Relaxed structures from a DFT study of CH3CH2CH2CH2 adsorbed on Pt(111)

They can include metastable forms and reference structures, such as a clean host or a free molecule. Learned potentials proposed many of the starting structures, and made any amorphous part.

A slab (C4H9Pt76), relaxed in rev-vdW-DF2 with the first 38 atoms held:
89
Lattice="12.1874 0 0 -6.0937 10.5546 0 0 0 25" pbc="T T F"
Pt 0 0 6
Pt 4.811 0.555 6
Pt 9.622 1.111 6
Pt 2.245 1.667 6
Pt 7.056 2.222 6
Pt -0.321 2.777 6
Pt 4.49 3.333 6
Pt 9.301 3.889 6
Pt 1.924 4.444 6
Pt 6.735 5 6
Pt -0.641 5.555 6
Pt 4.169 6.111 6
Pt -3.207 6.666 6
Pt 1.604 7.222 6
Pt 6.414 7.777 6
Pt -0.962 8.333 6
Pt 3.849 8.888 6
Pt -3.528 9.444 6
Pt 1.283 9.999 6
Pt 3.207 0.37 8.283
Pt 8.018 0.926 8.283
Pt 0.641 1.481 8.283
Pt 5.452 2.037 8.283
Pt 10.263 2.592 8.283
Pt 2.886 3.148 8.283
Pt 7.697 3.703 8.283
Pt 0.321 4.259 8.283
Pt 5.132 4.814 8.283
Pt -2.245 5.37 8.283
Pt 2.566 5.925 8.283
Pt 7.377 6.481 8.283
Pt 0 7.036 8.283
Pt 4.811 7.592 8.283
Pt -2.566 8.147 8.283
Pt 2.245 8.703 8.283
Pt -5.132 9.258 8.283
Pt -0.321 9.814 8.283
Pt 4.49 10.369 8.283
Pt 1.613 0.182 10.542
Pt 11.231 1.292 10.539
Pt 8.659 2.404 10.538
Pt 1.293 2.955 10.538
Pt 6.097 3.518 10.539
Pt -1.278 4.069 10.54
Pt 3.532 4.621 10.537
Pt 8.344 5.184 10.542
Pt 0.965 5.734 10.54
Pt 5.778 6.296 10.541
Pt -1.598 6.853 10.539
Pt 3.21 7.403 10.541
Pt -4.158 7.964 10.54
Pt 0.644 8.517 10.541
Pt 5.458 9.072 10.54
Pt 2.881 10.184 10.541
Pt 6.399 0.738 10.577
Pt 3.867 1.834 10.576
Pt -1.91 9.646 10.575
Pt 0.013 0.007 12.835
Pt 9.64 1.122 12.83
Pt 2.249 1.677 12.83
Pt 7.07 2.24 12.825
Pt -0.311 2.786 12.834
Pt 4.498 3.348 12.829
Pt 9.315 3.897 12.836
Pt 1.935 4.448 12.833
Pt 6.747 5.009 12.836
Pt -0.632 5.558 12.835
Pt 4.182 6.117 12.835
Pt -3.199 6.672 12.836
Pt 1.615 7.216 12.831
Pt 6.425 7.784 12.834
Pt -0.959 8.328 12.832
Pt 3.87 8.889 12.831
Pt -3.519 9.446 12.834
Pt 1.304 9.992 12.829
Pt 4.819 0.56 13.052
H 1.187 10.027 14.927
C 4.761 0.631 15.145
H 3.964 1.361 15.347
H 6.509 1.905 15.341
H -1.677 10.183 15.447
C 6.059 1.016 15.833
H 8.869 1.163 15.868
C 1.005 10.466 15.953
C 8.433 0.38 16.511
H 0.596 9.623 16.537
H 3.063 10.109 16.57
H 5.793 1.359 16.855
H 8.314 0.802 17.521

A slab (C4H9Pt76), relaxed in rev-vdW-DF2 with the first 38 atoms held:
89
Lattice="12.1874 0 0 -6.0937 10.5546 0 0 0 25" pbc="T T F"
Pt 0 0 6
Pt 4.811 0.555 6
Pt 9.622 1.111 6
Pt 2.245 1.667 6
Pt 7.056 2.222 6
Pt -0.321 2.777 6
Pt 4.49 3.333 6
Pt 9.301 3.889 6
Pt 1.924 4.444 6
Pt 6.735 5 6
Pt -0.641 5.555 6
Pt 4.169 6.111 6
Pt -3.207 6.666 6
Pt 1.604 7.222 6
Pt 6.414 7.777 6
Pt -0.962 8.333 6
Pt 3.849 8.888 6
Pt -3.528 9.444 6
Pt 1.283 9.999 6
Pt 3.207 0.37 8.283
Pt 8.018 0.926 8.283
Pt 0.641 1.481 8.283
Pt 5.452 2.037 8.283
Pt 10.263 2.592 8.283
Pt 2.886 3.148 8.283
Pt 7.697 3.703 8.283
Pt 0.321 4.259 8.283
Pt 5.132 4.814 8.283
Pt -2.245 5.37 8.283
Pt 2.566 5.925 8.283
Pt 7.377 6.481 8.283
Pt 0 7.036 8.283
Pt 4.811 7.592 8.283
Pt -2.566 8.147 8.283
Pt 2.245 8.703 8.283
Pt -5.132 9.258 8.283
Pt -0.321 9.814 8.283
Pt 4.49 10.369 8.283
Pt 1.597 0.185 10.54
Pt 6.423 0.738 10.54
Pt 3.852 1.848 10.538
Pt 1.28 2.959 10.54
Pt 6.103 3.511 10.537
Pt -1.28 4.073 10.54
Pt 3.531 4.626 10.54
Pt 8.343 5.176 10.538
Pt 0.967 5.74 10.542
Pt 5.776 6.29 10.539
Pt -1.599 6.851 10.541
Pt 3.213 7.41 10.54
Pt -4.166 7.958 10.54
Pt 0.653 8.52 10.539
Pt 5.455 9.073 10.543
Pt -1.919 9.628 10.539
Pt 11.208 1.294 10.581
Pt 8.678 2.39 10.575
Pt 2.901 10.202 10.575
Pt 0.026 0.002 12.832
Pt 4.823 0.564 12.834
Pt 2.263 1.679 12.831
Pt 7.058 2.235 12.825
Pt -0.308 2.793 12.832
Pt 4.499 3.343 12.832
Pt 9.31 3.905 12.83
Pt 1.937 4.453 12.836
Pt 6.746 5.006 12.833
Pt -0.63 5.564 12.838
Pt 4.179 6.115 12.836
Pt -3.195 6.674 12.835
Pt 1.611 7.227 12.837
Pt 6.426 7.774 12.828
Pt -0.952 8.34 12.833
Pt 3.85 8.885 12.833
Pt -3.506 9.445 12.829
Pt 1.29 10.002 12.83
Pt 9.625 1.12 13.059
H 6.038 10.529 14.929
C 9.462 1.2 15.146
H 8.829 2.085 15.314
H 8.887 0.3 15.409
H -0.866 2.205 15.614
H 4.146 9.037 15.6
C 10.752 1.313 15.934
C 11.67 0.094 15.954
C 4.912 9.335 16.337
H 5.647 8.519 16.385
H 0.346 0.301 16.608
H 10.44 1.517 16.981
H 4.419 9.411 17.321

A slab (C4H9Pt76), relaxed in rev-vdW-DF2 with the first 38 atoms held:
89
Lattice="12.1874 0 0 -6.0937 10.5546 0 0 0 25" pbc="T T F"
Pt 0 0 6
Pt 4.811 0.555 6
Pt 9.622 1.111 6
Pt 2.245 1.667 6
Pt 7.056 2.222 6
Pt -0.321 2.777 6
Pt 4.49 3.333 6
Pt 9.301 3.889 6
Pt 1.924 4.444 6
Pt 6.735 5 6
Pt -0.641 5.555 6
Pt 4.169 6.111 6
Pt -3.207 6.666 6
Pt 1.604 7.222 6
Pt 6.414 7.777 6
Pt -0.962 8.333 6
Pt 3.849 8.888 6
Pt -3.528 9.444 6
Pt 1.283 9.999 6
Pt 3.207 0.37 8.283
Pt 8.018 0.926 8.283
Pt 0.641 1.481 8.283
Pt 5.452 2.037 8.283
Pt 10.263 2.592 8.283
Pt 2.886 3.148 8.283
Pt 7.697 3.703 8.283
Pt 0.321 4.259 8.283
Pt 5.132 4.814 8.283
Pt -2.245 5.37 8.283
Pt 2.566 5.925 8.283
Pt 7.377 6.481 8.283
Pt 0 7.036 8.283
Pt 4.811 7.592 8.283
Pt -2.566 8.147 8.283
Pt 2.245 8.703 8.283
Pt -5.132 9.258 8.283
Pt -0.321 9.814 8.283
Pt 4.49 10.369 8.283
Pt 1.613 0.182 10.542
Pt 11.231 1.292 10.539
Pt 8.66 2.404 10.538
Pt 1.294 2.955 10.538
Pt 6.097 3.519 10.539
Pt -1.278 4.07 10.54
Pt 3.533 4.622 10.537
Pt 8.344 5.185 10.542
Pt 0.966 5.734 10.54
Pt 5.778 6.297 10.541
Pt -1.598 6.854 10.539
Pt 3.211 7.404 10.541
Pt -4.157 7.965 10.54
Pt 0.645 8.518 10.541
Pt 5.458 9.072 10.54
Pt 2.882 10.184 10.541
Pt 6.399 0.739 10.578
Pt 3.867 1.834 10.576
Pt -1.909 9.646 10.575
Pt 0.014 0.008 12.835
Pt 9.641 1.123 12.83
Pt 2.25 1.678 12.83
Pt 7.071 2.242 12.825
Pt -0.31 2.788 12.834
Pt 4.499 3.349 12.829
Pt 9.316 3.899 12.836
Pt 1.936 4.449 12.833
Pt 6.748 5.011 12.836
Pt -0.63 5.559 12.835
Pt 4.183 6.118 12.834
Pt -3.197 6.673 12.836
Pt 1.616 7.218 12.831
Pt 6.427 7.785 12.834
Pt -0.957 8.33 12.832
Pt 3.871 8.89 12.831
Pt -3.517 9.447 12.834
Pt 1.305 9.993 12.831
Pt 4.82 0.562 13.053
H 1.198 10.047 14.934
C 4.767 0.637 15.146
H 3.963 1.361 15.347
H 6.506 1.926 15.33
H -1.662 10.188 15.451
C 6.062 1.037 15.829
H 8.872 1.204 15.852
C 1.016 10.495 15.956
C 8.443 0.425 16.505
H 0.616 9.656 16.55
H 3.079 10.16 16.572
H 5.796 1.386 16.849
H 8.323 0.859 17.511

A slab (C4H9Pt76), relaxed in rev-vdW-DF2 with the first 38 atoms held:
89
Lattice="12.1874 0 0 -6.0937 10.5546 0 0 0 25" pbc="T T F"
Pt 0 0 6
Pt 4.811 0.555 6
Pt 9.622 1.111 6
Pt 2.245 1.667 6
Pt 7.056 2.222 6
Pt -0.321 2.777 6
Pt 4.49 3.333 6
Pt 9.301 3.889 6
Pt 1.924 4.444 6
Pt 6.735 5 6
Pt -0.641 5.555 6
Pt 4.169 6.111 6
Pt -3.207 6.666 6
Pt 1.604 7.222 6
Pt 6.414 7.777 6
Pt -0.962 8.333 6
Pt 3.849 8.888 6
Pt -3.528 9.444 6
Pt 1.283 9.999 6
Pt 3.207 0.37 8.283
Pt 8.018 0.926 8.283
Pt 0.641 1.481 8.283
Pt 5.452 2.037 8.283
Pt 10.263 2.592 8.283
Pt 2.886 3.148 8.283
Pt 7.697 3.703 8.283
Pt 0.321 4.259 8.283
Pt 5.132 4.814 8.283
Pt -2.245 5.37 8.283
Pt 2.566 5.925 8.283
Pt 7.377 6.481 8.283
Pt 0 7.036 8.283
Pt 4.811 7.592 8.283
Pt -2.566 8.147 8.283
Pt 2.245 8.703 8.283
Pt -5.132 9.258 8.283
Pt -0.321 9.814 8.283
Pt 4.49 10.369 8.283
Pt 6.419 0.737 10.54
Pt 3.848 1.845 10.539
Pt 8.671 2.399 10.539
Pt 1.285 2.958 10.541
Pt 6.098 3.513 10.538
Pt -1.277 4.064 10.537
Pt 3.533 4.626 10.54
Pt 8.344 5.178 10.541
Pt 0.968 5.737 10.541
Pt 5.779 6.299 10.54
Pt -1.598 6.847 10.539
Pt 3.217 7.408 10.54
Pt -4.166 7.959 10.543
Pt 0.647 8.515 10.541
Pt -1.924 9.627 10.536
Pt 2.893 10.182 10.541
Pt 1.587 0.18 10.576
Pt 11.242 1.276 10.576
Pt 5.465 9.088 10.574
Pt 4.828 0.562 12.835
Pt 9.631 1.117 12.835
Pt 2.264 1.679 12.83
Pt 7.067 2.228 12.833
Pt -0.311 2.79 12.831
Pt 4.504 3.338 12.834
Pt 9.315 3.891 12.835
Pt 1.935 4.448 12.835
Pt 6.749 4.993 12.833
Pt -0.628 5.56 12.835
Pt 4.171 6.109 12.833
Pt -3.189 6.665 12.829
Pt 1.611 7.227 12.834
Pt 6.417 7.768 12.828
Pt -0.946 8.336 12.835
Pt 3.853 8.891 12.831
Pt -3.502 9.455 12.826
Pt 1.295 10.006 12.836
Pt 0.015 0.007 13.054
H 6.429 7.884 14.931
C 0.051 0.085 15.147
H -4.052 9.789 15.329
H 0.267 1.143 15.353
H 5.109 10.417 15.45
H -3.48 7.379 15.84
C -5.043 9.722 15.828
C 6.728 8.264 15.953
C 7.821 7.355 16.495
H 7.481 6.312 16.56
H 5.803 8.184 16.55
H -4.875 10.127 16.848
H -4.05 7.674 17.501
